Relaxed structures: Fm-3m Na2Te(110) on Pm-3m Ca3BiN(110)

1 cell of Na2Te(110) on 1 of Ca3BiN(110), with [1-10] along [001]; the film is strained by −4.5% and −4.5% in the plane and +3.1% along its normal. The learned potential PET-MAD placed the film on the substrate, for up to three pairs of terminations. DFT then relaxed up to 6 Å on each side of the interface, with the rest of the substrate held and the rest of the film rigid, and the same atoms of each slab alone.

The interface (7 Bi, 21 Ca, 7 N, 16 Na and 8 Te atoms), relaxed in r2SCAN+rVV10:
59
Lattice="4.8769 0 0 0 6.897 0 0 0 57.6" pbc="T T F"
Ca 2.435 5.337 6.688
Ca 0.001 3.282 8.007
N 2.434 3.603 8.046
Bi 4.875 6.813 8.04
Ca 2.44 1.623 9.57
Ca 2.439 5.089 9.878
Ca 0.001 0.014 11.461
N 2.437 0.005 11.479
Bi 4.874 3.398 11.476
Ca 2.438 1.724 13.169
Ca 2.438 5.173 13.169
Bi 0 0 14.893
Ca 0 3.449 14.893
N 2.438 3.449 14.893
Ca 2.438 1.724 16.617
Ca 2.438 5.173 16.617
Ca 0 0 18.342
N 2.438 0 18.342
Bi 0 3.449 18.342
Ca 2.438 1.724 20.066
Ca 2.438 5.173 20.066
Bi 0 0 21.79
Ca 0 3.449 21.79
N 2.438 3.449 21.79
Ca 2.438 1.724 23.515
Ca 2.438 5.173 23.515
Ca 4.875 0.018 25.228
Bi 4.875 3.401 25.211
N 2.436 6.893 25.235
Ca 2.436 5.063 26.802
Ca 2.434 1.575 27.157
N 2.434 3.532 28.5
Ca 4.872 3.292 28.596
Bi 4.867 6.798 28.852
Ca 2.427 5.112 30.041
Na 4.829 1.47 31.948
Te 2.391 3.361 32.59
Na 4.833 5.008 32.877
Te 4.824 0.041 35.145
Na 2.385 1.793 35.167
Na 2.386 5.139 35.234
Na 4.822 1.683 37.821
Te 2.384 3.459 37.821
Na 4.822 5.235 37.821
Te 4.822 0.011 40.455
Na 2.384 1.787 40.455
Na 2.384 5.132 40.455
Na 4.822 1.683 43.09
Te 2.384 3.459 43.089
Na 4.822 5.235 43.09
Te 4.822 0.011 45.724
Na 2.384 1.787 45.724
Na 2.384 5.132 45.724
Na 4.822 1.654 48.353
Te 2.381 3.463 48.395
Na 4.822 5.267 48.353
Na 2.391 1.66 50.884
Na 2.393 5.26 50.888
Te 4.828 0.01 50.984

The strained slab of Fm-3m Na2Te(110) alone (16 Na and 8 Te atoms), relaxed in r2SCAN+rVV10:
24
Lattice="4.8769 0 0 0 6.897 0 0 0 32" pbc="T T F"
Te 2.382 3.483 6.789
Na 4.819 1.833 6.879
Na 4.818 5.127 6.901
Te 4.811 0.042 9.384
Na 2.374 1.84 9.415
Na 2.373 5.135 9.408
Na 4.81 1.714 12.048
Te 2.372 3.49 12.047
Na 4.81 5.266 12.048
Te 4.81 0.041 14.682
Na 2.372 1.818 14.682
Na 2.372 5.162 14.682
Na 4.81 1.714 17.316
Te 2.372 3.49 17.316
Na 4.81 5.266 17.316
Te 4.81 0.041 19.95
Na 2.372 1.818 19.951
Na 2.372 5.162 19.951
Na 4.81 1.685 22.58
Te 2.369 3.493 22.622
Na 4.81 5.298 22.58
Na 2.379 1.691 25.111
Na 2.381 5.291 25.114
Te 4.816 0.041 25.211
